Relaxed structures from a DFT study of the reaction Sn-O + HF → Sn-F + H-O of one molecule with one Sn-O bond in amorphous SnO2

They can include metastable forms, forms that only their symmetry keeps from distorting, and reference structures, such as a clean host or a free molecule. Many lattices were held, and may come from another functional. Learned potentials proposed many of the starting structures, and made any amorphous part.

A cell of the film after the reaction (1 F, 1 H, 70 O and 35 Sn atoms), relaxed in r2SCAN+rVV10:
107
Lattice="10.6012 -0.0528 0.2385 -0.0532 11.1189 -0.2633 0.2412 -0.2624 10.9249" pbc="T T T"
O 6.045 4.069 0.27
O 4.989 7.072 0.344
O 10.311 8.707 0.292
Sn 0.701 6.991 0.371
H 9.057 0.026 0.49
O 7.987 7.538 0.554
F 7.749 9.898 0.65
O 2.591 2.498 0.7
Sn 4.066 3.991 0.766
O 2.294 9.499 0.765
O 6.061 0.56 0.936
Sn 9.706 4.138 1.168
O 4.721 9.367 1.414
Sn 6.82 2.386 1.524
O 0.478 0.355 1.603
O 9.716 6.062 1.797
O 3.626 5.461 2.029
O 6.618 5.91 1.971
O 4.939 2.817 2.06
O 0.651 3.767 2.188
Sn 6.489 10.36 2.245
O 8.395 3.229 2.285
O 1.461 6.99 2.29
Sn 1.521 1.937 2.437
Sn 5.026 7.164 2.39
Sn 8.188 7.132 2.556
Sn 3.142 9.882 2.681
O 6.672 8.438 2.906
O 8.328 0.018 3.008
O 3.121 0.757 3.036
Sn 1.93 5.118 3.15
O 9.545 8.486 3.268
Sn 10.037 10.543 3.284
O 2.77 3.247 3.441
O 1.257 9.655 3.412
O 6.45 1.546 3.505
O 3.504 8.08 3.482
O 5.05 10.392 3.744
Sn 4.444 2.181 3.871
O 0.346 1.251 3.976
Sn 0.525 7.822 4.087
O 0.274 5.744 4.157
O 7.983 6.025 4.245
O 5.154 6.543 4.281
O 5.787 3.634 4.776
O 2.779 5.475 4.994
Sn 7.328 2.289 5.263
O 8.868 3.455 5.32
Sn 6.327 5.428 5.347
O 10.012 10.368 5.371
Sn 3.66 7.309 5.5
O 4.698 1.345 5.657
Sn 9.314 5.433 5.655
O 1.785 8.031 5.694
Sn 5.557 10.424 5.681
O 7.416 0.349 5.849
O 1.756 2.665 5.758
Sn 0.886 0.916 5.908
O 9.916 7.469 6.041
O 2.257 10.796 6.143
O 4.324 8.995 6.37
O 7.07 9.054 6.449
Sn 1.994 4.399 6.604
O 5.13 6.405 6.746
O 7.639 5.76 6.799
Sn 8.672 10.331 6.858
O 10.656 5.106 7.091
O 6.616 2.846 7.204
O 3.917 4.08 7.298
Sn 0.665 7.762 7.425
Sn 4.736 2.22 7.493
O 2.405 6.246 7.548
O 10.244 0.687 7.714
O 5.142 0.065 7.773
Sn 6.473 7.635 7.791
Sn 2.994 10.612 7.974
O 3.044 1.61 8.245
O 9.607 9.039 8.181
O 1.193 3.577 8.363
O 8.998 3.147 8.453
O 7.865 0.35 8.602
O 1.787 9.06 8.637
Sn 3.973 5.662 8.722
O 4.717 7.562 8.838
Sn 10.204 4.728 9.06
O 5.983 5.065 9.091
O 7.789 6.905 9.08
Sn 7.083 3.294 9.219
O 10.518 6.726 9.283
O 6.832 9.208 9.314
Sn 9.486 1.359 9.426
O 5.507 1.959 9.466
Sn 6.143 -0.017 9.733
O 1.686 0.409 9.677
O 4.187 10.228 9.673
Sn 2.029 2.474 9.795
O 3.447 4.101 9.95
Sn 8.751 8.492 9.975
O 2.723 6.852 10.346
O 9.684 10.717 10.29
O 8.63 4.618 10.46
O 7.932 1.921 10.597
O 0.743 4.825 10.618
Sn 4.067 8.387 10.571
Sn 1.074 10.097 10.594
O 10.662 2.324 10.773
Sn 6.985 5.858 10.796

A cell of the film after the gas was taken out (70 O and 35 Sn atoms), relaxed in r2SCAN+rVV10:
105
Lattice="10.6012 -0.0528 0.2385 -0.0532 11.1189 -0.2633 0.2412 -0.2624 10.9249" pbc="T T T"
O 6.022 4.223 0.198
Sn 0.709 6.982 0.247
O 4.947 7.044 0.307
O 10.293 8.661 0.264
O 2.615 2.421 0.697
O 2.271 9.513 0.711
Sn 4.165 3.803 0.765
O 6.295 0.232 0.866
O 7.644 8.577 0.938
Sn 9.681 4.184 1.179
O 4.674 9.236 1.401
O 0.496 0.387 1.626
O 9.552 6.224 1.567
Sn 7.16 1.898 1.725
O 6.731 6.067 1.85
O 5.181 2.539 1.915
O 3.662 5.364 1.944
Sn 6.524 9.964 2.092
O 0.681 3.786 2.186
O 1.458 6.961 2.178
O 8.46 3.222 2.338
Sn 4.942 7.058 2.366
Sn 1.556 1.952 2.46
O 8.291 -0.059 2.645
Sn 8.177 7.257 2.605
Sn 3.139 9.874 2.659
O 3.123 0.745 3.046
Sn 1.959 5.12 3.094
O 6.537 8.307 3.25
Sn 10 10.616 3.24
O 2.921 3.243 3.346
O 9.531 8.568 3.299
O 1.239 9.683 3.371
O 3.476 8.059 3.479
O 5.114 10.472 3.619
O 6.609 1.583 3.678
Sn 4.574 2.124 3.8
O 0.288 1.316 3.954
O 0.214 5.801 4.016
Sn 0.562 7.854 4.036
O 7.98 6.017 4.223
O 5.002 6.299 4.194
O 5.823 3.648 4.873
O 2.673 5.488 4.962
Sn 6.343 5.479 5.342
O 9.943 10.452 5.318
Sn 7.355 2.348 5.423
O 8.877 3.536 5.436
Sn 3.646 7.29 5.507
O 4.694 1.349 5.638
Sn 9.353 5.505 5.635
Sn 5.555 10.424 5.612
O 1.676 2.727 5.68
O 1.772 8.037 5.677
O 7.421 0.359 5.889
Sn 0.807 0.979 5.911
O 9.925 7.507 5.986
O 2.17 10.847 6.123
O 4.238 9.069 6.239
O 7.044 9.054 6.52
Sn 2.015 4.41 6.598
O 5.19 6.497 6.67
O 7.682 5.921 6.828
Sn 8.652 10.334 6.864
O 10.674 5.139 7.078
O 6.619 2.834 7.309
O 3.94 4.085 7.287
Sn 0.644 7.768 7.408
Sn 4.726 2.213 7.493
O 2.507 6.268 7.477
O 5.121 0.072 7.737
O 10.188 0.686 7.733
Sn 6.608 7.538 7.85
Sn 2.937 10.622 7.934
O 9.535 8.968 8.144
O 3.032 1.615 8.248
O 1.222 3.592 8.352
O 8.996 3.078 8.541
O 7.838 0.34 8.642
O 1.764 9.059 8.597
Sn 3.99 5.65 8.756
O 4.781 7.565 8.802
Sn 10.204 4.678 9.045
O 6.057 5.169 8.957
Sn 7.088 3.277 9.326
O 10.661 6.64 9.268
O 7.912 7.015 9.376
O 6.804 9.222 9.375
Sn 9.474 1.242 9.547
O 5.484 1.947 9.529
O 4.147 10.236 9.64
Sn 6.088 -0.032 9.674
O 1.623 0.417 9.652
Sn 2.019 2.481 9.809
O 3.492 4.052 9.971
Sn 8.725 8.794 10.064
O 2.747 6.829 10.254
O 9.606 10.626 10.356
O 8.626 4.665 10.455
Sn 4.036 8.387 10.508
O 0.752 4.777 10.643
Sn 0.975 10.135 10.608
O 7.936 1.928 10.708
O 10.661 2.324 10.799
Sn 6.939 5.88 10.759

A cell of the film after the reaction (1 F, 1 H, 70 O and 35 Sn atoms), relaxed in r2SCAN+rVV10:
107
Lattice="10.6012 -0.0528 0.2385 -0.0532 11.1189 -0.2633 0.2412 -0.2624 10.9249" pbc="T T T"
O 6.009 4.251 0.197
Sn 0.727 6.987 0.234
O 10.259 8.631 0.226
O 4.973 7.104 0.353
O 2.579 2.473 0.689
Sn 4.153 3.828 0.727
O 2.228 9.502 0.737
O 6.334 0.237 0.799
O 7.662 8.6 0.868
Sn 9.647 4.223 1.158
O 4.646 9.32 1.401
O 0.448 0.42 1.633
O 9.62 6.247 1.582
Sn 7.191 1.879 1.725
O 5.185 2.528 1.827
O 6.811 6.073 1.802
O 3.699 5.355 1.962
Sn 6.545 9.953 1.995
O 0.641 3.816 2.177
O 1.514 6.992 2.167
O 8.461 3.233 2.34
Sn 1.538 1.966 2.446
Sn 5.018 7.006 2.397
O 8.273 -0.005 2.626
Sn 8.228 7.308 2.554
Sn 3.252 9.914 2.817
O 3.165 0.795 2.986
Sn 1.937 5.144 3.056
O 6.56 8.316 3.186
Sn 9.986 10.648 3.227
O 2.862 3.277 3.309
O 9.599 8.609 3.266
O 1.283 9.759 3.385
O 3.577 8.006 3.497
O 5.341 10.548 3.565
O 6.576 1.677 3.667
Sn 4.558 2.254 3.704
O 0.262 1.355 3.949
O 0.238 5.896 4.027
Sn 0.69 7.928 4.013
O 5.141 6.211 4.218
O 8.014 6.214 4.223
O 2.673 5.398 4.937
F 3.441 10.318 4.926
O 5.614 3.566 4.963
O 9.899 10.52 5.289
Sn 7.264 2.327 5.437
O 8.265 3.988 5.421
Sn 6.476 5.326 5.368
H 3.718 0.656 5.5
Sn 3.733 7.094 5.498
Sn 5.653 10.188 5.532
O 4.274 1.488 5.564
Sn 9.357 5.79 5.645
O 1.637 2.669 5.679
O 1.956 8.042 5.667
O 7.363 0.39 5.899
Sn 0.754 0.948 5.92
O 10.093 7.668 6.003
O 4.811 8.579 6.329
O 7.241 9.082 6.421
Sn 1.931 4.373 6.579
O 1.688 10.648 6.559
O 5.13 6.138 6.748
O 7.675 6.189 6.8
Sn 8.683 10.403 6.886
O 10.564 5.015 6.991
O 6.528 2.777 7.302
O 3.807 3.988 7.308
Sn 0.788 7.89 7.419
Sn 4.65 2.178 7.506
O 2.446 6.224 7.463
O 4.979 0.016 7.56
O 10.033 0.867 7.672
Sn 6.458 7.641 7.712
O 9.655 9.079 8.145
Sn 2.853 10.702 8.129
O 2.955 1.628 8.29
O 1.118 3.577 8.33
O 8.904 3.131 8.538
O 7.788 0.388 8.642
Sn 4.015 5.605 8.654
O 4.756 7.516 8.839
O 1.867 9.015 8.766
O 6.059 5.096 8.944
Sn 10.134 4.732 9.004
O 10.647 6.677 9.168
O 6.797 9.235 9.23
Sn 7.024 3.268 9.327
O 7.841 7.04 9.299
O 5.431 1.906 9.505
Sn 9.432 1.269 9.566
Sn 6.08 -0.041 9.67
O 4.172 10.248 9.67
O 1.567 0.454 9.759
Sn 1.944 2.569 9.836
O 3.476 4.061 9.938
Sn 8.728 8.765 9.967
O 2.754 6.774 10.27
O 9.56 10.631 10.355
O 8.637 4.728 10.473
Sn 3.973 8.37 10.547
O 0.738 4.787 10.6
O 7.909 1.973 10.712
Sn 6.922 5.914 10.704
Sn 0.93 10.119 10.668
O 10.604 2.347 10.817

A cell of the film after the gas was taken out (70 O and 35 Sn atoms), relaxed in r2SCAN+rVV10:
105
Lattice="10.6012 -0.0528 0.2385 -0.0532 11.1189 -0.2633 0.2412 -0.2624 10.9249" pbc="T T T"
O 6.025 4.216 0.225
Sn 0.713 6.983 0.22
O 10.297 8.653 0.21
O 4.96 7.065 0.33
O 2.572 2.467 0.703
O 2.254 9.519 0.727
Sn 4.142 3.835 0.75
O 6.295 0.281 0.857
O 7.665 8.649 0.936
Sn 9.657 4.216 1.154
O 4.676 9.292 1.374
O 9.559 6.259 1.534
O 0.468 0.409 1.651
Sn 7.091 1.985 1.697
O 6.783 6.092 1.839
O 5.108 2.554 1.911
O 3.675 5.379 1.958
Sn 6.517 10.019 2.081
O 0.632 3.823 2.189
O 1.468 6.984 2.153
O 8.431 3.26 2.32
Sn 4.989 7.055 2.386
Sn 1.513 1.982 2.464
Sn 8.204 7.338 2.567
O 8.277 -0.029 2.692
Sn 3.171 9.893 2.663
O 3.084 0.772 3.062
Sn 1.946 5.152 3.071
O 6.536 8.355 3.213
O 2.853 3.271 3.34
O 9.597 8.606 3.27
Sn 9.984 10.649 3.262
O 1.283 9.748 3.408
O 3.502 8.04 3.457
O 6.548 1.603 3.637
O 5.086 10.479 3.618
Sn 4.5 2.161 3.809
O 0.247 1.363 3.987
O 0.22 5.865 4.013
Sn 0.636 7.907 4.02
O 5.104 6.29 4.21
O 7.996 6.263 4.26
O 5.622 3.625 4.895
O 2.689 5.468 4.94
O 8.269 3.943 5.342
Sn 6.451 5.382 5.345
O 9.968 10.448 5.332
Sn 7.186 2.32 5.415
Sn 3.717 7.234 5.477
O 4.725 1.325 5.639
Sn 9.351 5.694 5.636
Sn 5.554 10.405 5.61
O 1.772 2.655 5.707
O 1.855 8.025 5.66
O 7.424 0.36 5.866
Sn 0.852 0.931 5.917
O 10.014 7.605 6.008
O 4.333 8.983 6.228
O 2.201 10.797 6.172
O 7.067 9.084 6.513
Sn 1.998 4.394 6.567
O 5.197 6.384 6.693
O 7.711 6.067 6.861
Sn 8.667 10.346 6.87
O 10.614 5.001 6.986
O 6.568 2.828 7.313
O 3.899 4.063 7.295
Sn 0.725 7.817 7.41
Sn 4.683 2.203 7.496
O 2.468 6.245 7.469
O 5.095 0.057 7.745
O 10.202 0.706 7.729
Sn 6.595 7.565 7.826
Sn 2.933 10.655 8.007
O 9.566 9.003 8.154
O 3 1.625 8.275
O 1.195 3.589 8.33
O 8.965 3.077 8.505
O 7.833 0.362 8.625
O 1.803 9.064 8.627
Sn 4.003 5.648 8.698
O 4.787 7.56 8.805
Sn 10.178 4.68 8.995
O 6.059 5.14 8.97
O 10.656 6.629 9.19
Sn 7.067 3.277 9.318
O 7.887 7.039 9.393
O 6.802 9.244 9.356
Sn 9.465 1.253 9.54
O 5.461 1.95 9.531
Sn 6.087 -0.019 9.674
O 1.616 0.429 9.694
O 4.151 10.246 9.673
Sn 1.986 2.524 9.819
O 3.482 4.075 9.956
Sn 8.722 8.811 10.045
O 2.749 6.832 10.239
O 8.622 4.667 10.43
O 9.595 10.647 10.367
Sn 4.03 8.385 10.518
O 0.742 4.783 10.611
Sn 0.956 10.151 10.645
O 7.923 1.947 10.688
O 10.635 2.34 10.795
Sn 6.935 5.879 10.752
